Relaxed crystal structures

BaTi3N4 (P4/nmm), relaxed in r2SCAN:
{"group": "P4/nmm", "origin": 2, "cell": {"a": 4.102, "c": 12.396}, "sites": [["Ba", "2c", 0.25, 0.25, 0.899], ["Ti", "2b", 0.75, 0.25, 0.5], ["Ti", "2c", 0.25, 0.25, 0.2749], ["Ti", "2c", 0.25, 0.25, 0.6595], ["N", "2c", 0.25, 0.25, 0.1261], ["N", "2c", 0.25, 0.25, 0.4997], ["N", "4f", 0.75, 0.25, 0.6809]]}

KTi3N4 (R-3m), relaxed in r2SCAN:
{"group": "R-3m", "cell": {"a": 3.027, "c": 33.676}, "sites": [["K", "3a", 0, 0, 0], ["Ti", "3b", 0, 0, 0.5], ["Ti", "6c", 0, 0, 0.2424], ["N", "6c", 0, 0, 0.3963], ["N", "6c", 0, 0, 0.1309]]}

RbTi3N4 (R-3m), relaxed in r2SCAN:
{"group": "R-3m", "cell": {"a": 3.046, "c": 34.523}, "sites": [["Rb", "3a", 0, 0, 0], ["Ti", "3b", 0, 0, 0.5], ["Ti", "6c", 0, 0, 0.2404], ["N", "6c", 0, 0, 0.3992], ["N", "6c", 0, 0, 0.1319]]}

RbTi3N4 (R-3m), relaxed in PBEsol:
{"group": "R-3m", "cell": {"a": 3.024, "c": 34.203}, "sites": [["Rb", "3a", 0, 0, 0], ["Ti", "3b", 0, 0, 0.5], ["Ti", "6c", 0, 0, 0.2404], ["N", "6c", 0, 0, 0.3987], ["N", "6c", 0, 0, 0.1318]]}

RbTi5N6 (P-3m1), relaxed in r2SCAN:
{"group": "P-3m1", "cell": {"a": 3.031, "c": 16.354}, "sites": [["Rb", "1a", 0, 0, 0], ["Ti", "1b", 0, 0, 0.5], ["Ti", "2d", "1/3", "2/3", 0.8036], ["Ti", "2d", "1/3", "2/3", 0.3528], ["N", "2d", "1/3", "2/3", 0.139], ["N", "2c", 0, 0, 0.2786], ["N", "2d", "1/3", "2/3", 0.5743]]}

RbTi6N8 (P21/m), relaxed in r2SCAN:
{"group": "P2_1/m", "cell": {"a": 5.213, "b": 6.019, "c": 11.89, "beta": 90.84}, "sites": [["Rb", "2e", 0.2117, 0.25, -0.003], ["Ti", "2e", 0.5012, 0.25, 0.501], ["Ti", "2c", 0, 0, 0.5], ["Ti", "2e", 0.1582, 0.25, 0.2829], ["Ti", "2e", 0.8399, 0.25, 0.722], ["Ti", "4f", 0.659, 0.0009, 0.2795], ["N", "2e", 0.4887, 0.25, 0.2101], ["N", "2e", 0.509, 0.25, 0.7919], ["N", "4f", -0.01, 0.0007, 0.208], ["N", "2e", 0.8301, 0.25, 0.4003], ["N", "2e", 0.1703, 0.25, 0.5992], ["N", "4f", 0.3293, -0.0003, 0.4004]]}

Cs3Ti12N16 (R-3m), relaxed in r2SCAN:
{"group": "R-3m", "cell": {"a": 6.056, "c": 36.671}, "sites": [["Cs", "3a", 0, 0, 0], ["Cs", "6c", 0, 0, 0.3256], ["Ti", "3b", 0, 0, 0.5], ["Ti", "9d", 0.5, 0, 0.5], ["Ti", "6c", 0, 0, 0.234], ["Ti", "18h", 0.5001, 0.4999, 0.2381], ["N", "6c", 0, 0, 0.4057], ["N", "18h", 0.5002, 0.4998, 0.4052], ["N", "6c", 0, 0, 0.1345], ["N", "18h", 0.5009, 0.4991, 0.1341]]}

RbTi3N4 (P21/m), relaxed in r2SCAN:
{"group": "P2_1/m", "cell": {"a": 5.214, "b": 6.021, "c": 16.684, "beta": 99.85}, "sites": [["Rb", "2e", 0.0421, 0.25, 0.1467], ["Rb", "2e", 0.3914, 0.25, 0.8507], ["Ti", "2e", 0.5045, 0.25, 0.5013], ["Ti", "2c", 0, 0, 0.5], ["Ti", "2e", 0.0809, 0.25, 0.346], ["Ti", "2e", 0.9202, 0.25, 0.6607], ["Ti", "4f", 0.5797, 0.0015, 0.3413], ["N", "2e", 0.3845, 0.25, 0.2902], ["N", "2e", 0.6139, 0.25, 0.7119], ["N", "4f", 0.8845, 0.0011, 0.2878], ["N", "2e", 0.7939, 0.25, 0.4273], ["N", "2e", 0.2047, 0.25, 0.5722], ["N", "4f", 0.2935, -0.0005, 0.4273]]}

RbTi3N4 (P63/mmc), relaxed in r2SCAN:
{"group": "P6_3/mmc", "cell": {"a": 3.046, "c": 23.002}, "sites": [["Rb", "2c", "1/3", "2/3", 0.25], ["Ti", "2a", 0, 0, 0], ["Ti", "4f", "1/3", "2/3", 0.6107], ["N", "4f", "1/3", "2/3", 0.0521], ["N", "4e", 0, 0, 0.1513]]}

Cs2AuTi9N12 (P-1), relaxed in r2SCAN:
{"group": "P-1", "cell": {"a": 5.219, "b": 5.219, "c": 16.622, "alpha": 87, "beta": 96.01, "gamma": 120}, "sites": [["Au", "1f", 0.5, 0, 0.5], ["Cs", "2i", 0.1242, 0.3334, 0.3724], ["Ti", "1a", 0, 0, 0], ["Ti", "2i", 0.3327, 0.6664, 0], ["Ti", "2i", 0.7186, -0.0014, 0.1592], ["Ti", "2i", 0.0532, 0.6678, 0.1592], ["Ti", "2i", 0.3877, 0.3332, 0.1592], ["N", "2i", 0.3567, 0.0002, 0.0707], ["N", "2i", 0.0233, 0.3336, 0.0703], ["N", "2i", 0.6902, 0.6669, 0.0707], ["N", "2i", 0.0694, 0.0017, 0.2084], ["N", "2i", 0.4014, 0.6652, 0.2084], ["N", "2i", 0.7376, 0.3334, 0.2084]]}
